Relaxed structures: P42/mnm MgF2(110) on 4H SiC(10-10)

3 cells of MgF2(110) on 2 of SiC(10-10), with [001] along [1-210]; the film is strained by +3.4% and +1.6% in the plane and −0.6% along its normal. The learned potential PET-MAD placed the film on the substrate, for up to three pairs of terminations. DFT then relaxed up to 6 Å on each side of the interface, with the rest of the substrate held and the rest of the film rigid, and the same atoms of each slab alone.

The strained slab of P42/mnm MgF2(110) alone (72 F and 36 Mg atoms), relaxed in r2SCAN+rVV10:
108
Lattice="3.074 0 0 0 20.1256 0 0 0 32" pbc="T T F"
F 1.543 1.061 6.632
F 1.542 7.77 6.632
F 1.542 14.479 6.632
Mg 0.006 1.062 7.749
Mg 0.005 7.771 7.749
Mg 0.005 14.479 7.749
F 0.006 3.167 7.801
F 0.005 5.666 7.803
F 0.005 9.876 7.801
F 0.005 12.374 7.802
F 0.006 16.584 7.801
F 0.006 19.082 7.802
Mg 1.542 4.416 7.989
Mg 1.542 11.125 7.989
Mg 1.543 17.833 7.989
F 1.543 1.063 9.156
F 1.542 7.771 9.156
F 1.542 14.48 9.156
F 1.542 4.415 9.905
F 1.542 11.124 9.905
F 1.542 17.832 9.905
Mg 1.542 1.061 11.118
Mg 1.542 7.769 11.118
Mg 1.542 14.478 11.118
F 0.005 2.388 11.154
Mg 0.005 4.415 11.187
F 0.005 6.443 11.152
F 0.005 9.096 11.154
Mg 0.005 11.124 11.187
F 0.005 13.151 11.153
F 0.005 15.805 11.154
Mg 0.006 17.832 11.187
F 0.005 19.859 11.153
F 1.543 4.416 12.428
F 1.543 11.125 12.428
F 1.543 17.833 12.428
F 1.542 1.059 13.121
F 1.542 7.767 13.121
F 1.542 14.476 13.121
Mg 0.005 1.061 14.387
F 0.006 3.093 14.384
Mg 1.542 4.415 14.387
F 0.005 5.736 14.39
Mg 0.005 7.769 14.387
F 0.006 9.802 14.384
Mg 1.542 11.123 14.387
F 0.005 12.445 14.39
Mg 0.005 14.478 14.387
F 0.006 16.51 14.384
Mg 1.542 17.832 14.387
F 0.005 19.153 14.39
F 1.543 1.062 15.653
F 1.543 7.77 15.653
F 1.543 14.479 15.653
F 1.542 4.413 16.346
F 1.542 11.121 16.346
F 1.542 17.83 16.346
Mg 1.542 1.061 17.611
F 0.005 2.382 17.615
Mg 0.005 4.415 17.612
F 0.006 6.448 17.609
Mg 1.542 7.769 17.611
F 0.005 9.09 17.615
Mg 0.005 11.123 17.612
F 0.006 13.156 17.609
Mg 1.542 14.478 17.611
F 0.005 15.799 17.615
Mg 0.005 17.832 17.612
F 0.006 19.865 17.609
F 1.543 4.416 18.877
F 1.543 11.125 18.877
F 1.543 17.833 18.877
F 1.542 1.059 19.57
F 1.542 7.767 19.57
F 1.542 14.476 19.57
Mg 0.005 1.062 20.811
Mg 0.005 7.77 20.811
Mg 0.005 14.479 20.811
F 0.006 3.089 20.85
Mg 1.542 4.415 20.883
F 0.005 5.742 20.851
F 0.006 9.797 20.85
Mg 1.542 11.124 20.883
F 0.005 12.45 20.851
F 0.006 16.506 20.85
Mg 1.542 17.832 20.883
F 0.005 19.159 20.851
F 1.543 1.064 22.095
F 1.543 7.773 22.095
F 1.543 14.481 22.095
F 1.54 4.411 22.849
F 1.54 11.12 22.849
F 1.54 17.828 22.849
Mg 1.544 1.061 24.007
Mg 1.544 7.769 24.007
Mg 1.544 14.478 24.007
F 0.007 2.31 24.206
Mg 0.004 4.414 24.242
F 0.007 6.519 24.206
F 0.007 9.018 24.206
Mg 0.004 11.122 24.242
F 0.007 13.227 24.206
F 0.007 15.727 24.206
Mg 0.004 17.831 24.242
F 0.007 19.936 24.206
F 1.54 4.417 25.374
F 1.54 11.126 25.374
F 1.54 17.834 25.374
